Relaxed structures from a DFT study of the aqueous oxidation of the Si-Ge bond of Si(OSiH3)(GeH3)2-GeH3 (a cluster model of SiGe under its native oxide) by H2O2; 3 further explicit waters, multistep oxidation

They can include metastable forms and fragments. Learned potentials proposed many of the starting structures.

The reactants' complex (3 Ge, 20 H, 6 O and 2 Si atoms, singlet), relaxed in B3LYP-D4 in a continuum of water:
31
pbc="F F F"
Si -2.447 1.239 1.444
O -1.463 0.665 0.229
Si -0.387 1.354 -0.869
Ge -1.612 2.702 -2.427
Ge 0.738 -0.415 -2.025
Ge 1.198 2.714 0.309
O -1.156 -1.812 2.093
O -1.317 -2.054 0.683
O 1.348 -0.957 2.313
O 2.838 -2.79 0.95
O 0.608 -3.823 -0.248
H -3.52 0.247 1.661
H -1.653 1.436 2.678
H -3.025 2.536 1.016
H -0.644 3.27 -3.485
H -2.311 3.885 -1.725
H -2.689 1.865 -3.149
H 1.354 0.161 -3.317
H -0.249 -1.535 -2.412
H 1.872 -1.021 -1.177
H 0.484 3.789 1.156
H 2.077 1.867 1.256
H 2.124 3.421 -0.701
H -0.203 -1.501 2.165
H -1.41 -1.14 0.322
H 1.946 -1.572 1.814
H 1.468 -0.089 1.896
H 2.082 -3.202 0.459
H 3.365 -2.35 0.266
H -0.072 -3.169 0.036
H 0.658 -3.72 -1.21

The products' complex (3 Ge, 20 H, 6 O and 2 Si atoms, singlet), relaxed in B3LYP-D4 in a continuum of water:
31
pbc="F F F"
Si -1.155 -1.609 -2.402
O -0.296 -1.025 -1.115
Si 1.109 -0.231 -0.724
Ge 1.22 1.836 -1.932
Ge 2.937 -1.698 -1.239
Ge 1.279 -0.901 2.39
O 1.045 0.115 0.878
O -2.468 -0.662 0.883
O -1.949 0.737 3.22
O -0.506 2.376 1.522
O -2.512 1.822 -0.358
H -2.433 -2.141 -1.881
H -1.414 -0.512 -3.366
H -0.388 -2.686 -3.071
H 2.212 2.806 -1.26
H 1.712 1.574 -3.372
H -0.154 2.533 -2.025
H 2.776 -3.067 -0.544
H 4.286 -1.089 -0.801
H 2.997 -1.944 -2.762
H 2.661 -1.552 2.244
H 1.204 0.122 3.526
H 0.137 -1.924 2.411
H 0.122 1.657 1.294
H -1.616 -0.925 0.496
H -2.249 -0.28 1.766
H -1.349 0.332 3.864
H -1.199 2.304 0.825
H -1.395 1.397 2.734
H -2.578 0.904 -0.002
H -2.037 1.731 -1.199

An intermediate (3 Ge, 20 H, 6 O and 2 Si atoms, singlet), relaxed in B3LYP-D4 in a continuum of water:
31
pbc="F F F"
Si -1.774 3.846 -0.252
O -0.796 2.571 -0.507
Si -0.492 0.896 0
Ge -2.499 0.077 -1.034
Ge -0.454 1.372 2.359
Ge 1.543 0.905 -1.281
O 0.023 -0.967 0.429
O -0.838 -1.604 1.413
O 2.392 -1.689 1.386
O 0.379 -2.856 -1.395
O 2.583 -3.443 -0.377
H -0.971 5.075 -0.012
H -2.657 3.633 0.929
H -2.644 4.09 -1.434
H -2.364 0.106 -2.577
H -3.728 0.963 -0.701
H -2.896 -1.379 -0.668
H 0.596 0.541 3.136
H -0.108 2.865 2.607
H -1.807 1.141 3.077
H 2.33 -0.419 -1.415
H 1.243 1.387 -2.723
H 2.531 1.943 -0.687
H 1.516 -1.309 1.08
H -1.607 -1.883 0.881
H 3.042 -0.979 1.266
H 2.588 -2.725 0.408
H 0.478 -2.463 -2.276
H 0.173 -2.092 -0.777
H 1.663 -3.271 -0.876
H 2.556 -4.332 0.02
